Relaxed crystal structures

CdTiO3 (R-3), relaxed in r2SCAN:
{"group": "R-3", "cell": {"a": 5.247, "c": 14.869}, "sites": [["Cd", "6c", 0, 0, 0.3631], ["Ti", "6c", 0, 0, 0.1494], ["O", "18f", 0.3222, 0.0451, 0.2408]]}

TiSnO3 (R-3), relaxed in r2SCAN:
{"group": "R-3", "cell": {"a": 5.075, "c": 21.649}, "sites": [["Sn", "6c", 0, 0, 0.3986], ["Ti", "6c", 0, 0, 0.1703], ["O", "18f", 0.334, 0.022, 0.2159]]}

AgTaO3 (R-3), relaxed in r2SCAN:
{"group": "R-3", "cell": {"a": 5.355, "c": 16.421}, "sites": [["Ag", "6c", 0, 0, 0.3602], ["Ta", "6c", 0, 0, 0.1546], ["O", "18f", 0.3234, 0.054, 0.2344]]}

HgTaO3 (P-31m), relaxed in r2SCAN:
{"group": "P-31m", "cell": {"a": 5.304, "c": 7.511}, "sites": [["Hg", "2e", 0, 0, 0.171], ["Ta", "2d", "1/3", "2/3", 0.5], ["O", "6k", 0.3752, 0, 0.3563]]}

HgAsO3 (P-31m), relaxed in PBE:
{"group": "P-31m", "cell": {"a": 4.949, "c": 7.749}, "sites": [["Hg", "2e", 0, 0, 0.1671], ["As", "2d", "1/3", "2/3", 0.5], ["O", "6k", 0.3805, 0, 0.3651]]}

BAsO3 (R3), relaxed in r2SCAN:
{"group": "R3", "cell": {"a": 15.242, "c": 7.119}, "sites": [["As", "9b", 0.6145, -0.0911, 0], ["B", "9b", 0.8994, 0.9748, 0.3463], ["O", "9b", 0.6364, -0.0476, 0.2359], ["O", "9b", 0.8003, 0.9479, 0.3423], ["O", "9b", 0.1002, 0.025, 0.3475]]}

AsOF (P31), relaxed in r2SCAN:
{"group": "P3_1", "cell": {"a": 7.131, "c": 4.259}, "sites": [["As", "3a", 0.2006, -0.0665, 0], ["O", "3a", 0.2139, 0.1289, 0.2739], ["F", "3a", 0.1808, 0.7552, 0.3001]]}

InTaO3 (R-3), relaxed in r2SCAN:
{"group": "R-3", "cell": {"a": 5.29, "c": 21.81}, "sites": [["In", "6c", 0, 0, 0.3834], ["Ta", "6c", 0, 0, 0.1704], ["O", "18f", 0.3357, 0.0427, 0.2166]]}

InTaO3 (R3), relaxed in r2SCAN:
{"group": "R3", "cell": {"a": 7.482, "c": 18.413}, "sites": [["In", "3a", 0, 0, 0.513], ["In", "9b", 0.1855, 0.8846, 0.3178], ["Ta", "3a", 0, 0, -0.03], ["Ta", "9b", 0.8296, 0.162, 0.1382], ["O", "9b", 0.8892, 0.1401, 0.0327], ["O", "9b", 0.1234, 0.8737, 0.1571], ["O", "9b", 0.1339, 0.8873, 0.907], ["O", "9b", 0.8721, 0.1251, 0.7828]]}

InNbO3 (R3), relaxed in r2SCAN:
{"group": "R3", "cell": {"a": 7.527, "c": 18.349}, "sites": [["In", "3a", 0, 0, 0.543], ["In", "9b", 0.1952, 0.8967, 0.3503], ["Nb", "3a", 0, 0, 0.0043], ["Nb", "9b", 0.8159, 0.1482, 0.1728], ["O", "9b", 0.892, 0.1418, 0.0689], ["O", "9b", 0.1227, 0.8729, 0.1942], ["O", "9b", 0.1368, 0.8903, 0.943], ["O", "9b", 0.8709, 0.1254, 0.8191]]}

AgTaO3 (F-43m), relaxed in r2SCAN:
{"group": "F-43m", "cell": {"a": 10.414}, "sites": [["Ag", "16e", 0.1034, 0.1034, 0.1034], ["Ta", "16e", 0.6256, 0.6256, 0.6256], ["O", "24f", 0.3046, 0, 0], ["O", "24g", 0.559, 0.25, 0.25]]}

LuYO3 (R-3), relaxed in PBE:
{"group": "R-3", "cell": {"a": 5.737, "c": 15.102}, "sites": [["Y", "6c", 0, 0, 0.3592], ["Lu", "6c", 0, 0, 0.1438], ["O", "18f", 0.297, 0.0057, 0.2493]]}

AgNbO3 (P-62m), relaxed in r2SCAN:
{"group": "P-62m", "cell": {"a": 5.351, "c": 11.498}, "sites": [["Ag", "3f", 0.344, 0, 0], ["Ag", "1b", 0, 0, 0.5], ["Nb", "4h", "1/3", "2/3", 0.2837], ["O", "6i", 0.3988, 0, 0.1795], ["O", "6i", 0.6211, 0, 0.3705]]}

AgTaO3 (P-62m), relaxed in r2SCAN:
{"group": "P-62m", "cell": {"a": 5.355, "c": 11.531}, "sites": [["Ag", "3f", 0.3432, 0, 0], ["Ag", "1b", 0, 0, 0.5], ["Ta", "4h", "1/3", "2/3", 0.2827], ["O", "6i", 0.3979, 0, 0.1794], ["O", "6i", 0.6191, 0, 0.3696]]}
